Relaxed surfaces of Zr4C3O (Cmmm)

Miller indices refer to the conventional cell with roughly a = 6.7 Å, b = 9.4 Å, c = 3.3 Å. A slab's termination, or an adsorbate's site, needn't be the most stable one. Unless it was free, the lattice is the bulk crystal's, which may come from another functional.

A (010) slab (6 C, 2 O and 8 Zr atoms), relaxed in RPBE with the first 8 atoms held:
16
Lattice="3.326 0 0 0 6.6873 0 0 0 22.0828" pbc="T T F"
C 0 1.648 6.307
C 0 5.04 6.307
Zr 1.663 0 6.402
Zr 1.663 3.344 6.371
O 1.663 0 8.63
Zr 0 1.751 8.63
C 1.663 3.344 8.63
Zr 0 4.936 8.63
Zr 1.663 3.344 10.95
Zr 1.663 0 10.955
C 0 1.67 11.02
C 0 5.017 11.02
Zr 0 1.59 13.198
Zr 0 5.097 13.198
C 1.663 0 13.342
O 1.663 3.344 13.381

A (010) slab (6 C, 2 O and 8 Zr atoms), relaxed in RPBE with the first 8 atoms held:
16
Lattice="3.326 0 0 0 6.6873 0 0 0 22.0828" pbc="T T F"
C 1.663 0 6.227
O 1.663 3.344 6.202
Zr 0 1.595 6.39
Zr 0 5.092 6.39
Zr 1.663 0 8.572
C 0 1.672 8.601
Zr 1.663 3.344 8.63
C 0 5.015 8.601
Zr 0 1.758 10.927
Zr 0 4.929 10.927
C 1.663 3.344 10.99
O 1.663 0 11.056
Zr 1.663 0 13.211
Zr 1.663 3.344 13.229
C 0 1.653 13.284
C 0 5.034 13.284

A (010) slab with H added as an adsorbate (12 C, 1 H, 4 O and 16 Zr atoms), relaxed in RPBE with the first 16 atoms held:
33
Lattice="6.6521 0 0 0 6.6873 0 0 0 22.0828" pbc="T T F"
C 1.663 0 6.227
C 4.989 0 6.227
O 1.663 3.344 6.202
O 4.989 3.344 6.202
Zr 0 1.595 6.39
Zr 3.326 1.595 6.39
Zr 0 5.092 6.39
Zr 3.326 5.092 6.39
Zr 1.663 0 8.572
Zr 4.989 0 8.572
C 0 1.672 8.601
C 3.326 1.672 8.601
Zr 1.663 3.344 8.63
Zr 4.989 3.344 8.63
C 0 5.015 8.601
C 3.326 5.015 8.601
Zr 0 1.759 10.914
Zr 3.326 1.762 10.918
Zr 0 4.929 10.919
Zr 3.326 4.932 10.897
C 1.661 3.342 10.99
C 4.991 3.342 10.99
O 1.656 0.003 11.064
O 4.996 0.003 11.064
Zr 1.687 3.37 13.203
Zr 4.965 3.37 13.203
Zr 1.7 6.653 13.192
Zr 4.952 6.653 13.192
C 3.326 1.65 13.282
C 0 5.045 13.283
C 3.326 5.045 13.309
C 0 1.674 13.354
H 0 1.456 14.464

A (010) slab with H added as an adsorbate (12 C, 1 H, 4 O and 16 Zr atoms), relaxed in RPBE with the first 16 atoms held:
33
Lattice="6.6521 0 0 0 6.6873 0 0 0 22.0828" pbc="T T F"
C 0 1.648 6.307
C 3.326 1.648 6.307
C 0 5.04 6.307
C 3.326 5.04 6.307
Zr 1.663 0 6.402
Zr 4.989 0 6.402
Zr 1.663 3.344 6.371
Zr 4.989 3.344 6.371
O 1.663 0 8.63
O 4.989 0 8.63
Zr 0 1.751 8.63
Zr 3.326 1.751 8.63
C 1.663 3.344 8.63
C 4.989 3.344 8.63
Zr 0 4.936 8.63
Zr 3.326 4.936 8.63
Zr 1.641 0 10.981
Zr 5.011 0 10.981
C 3.326 1.658 11.004
Zr 1.656 3.344 10.964
Zr 4.996 3.344 10.964
C 3.326 5.03 11.004
C 0 1.673 11.07
C 0 5.015 11.07
Zr 3.326 1.605 13.177
O 1.87 3.344 13.199
O 4.783 3.344 13.2
Zr 3.326 5.083 13.177
Zr 0 1.633 13.326
Zr 0 5.055 13.326
C 1.64 0 13.366
C 5.012 0 13.366
H 0 3.343 14.753
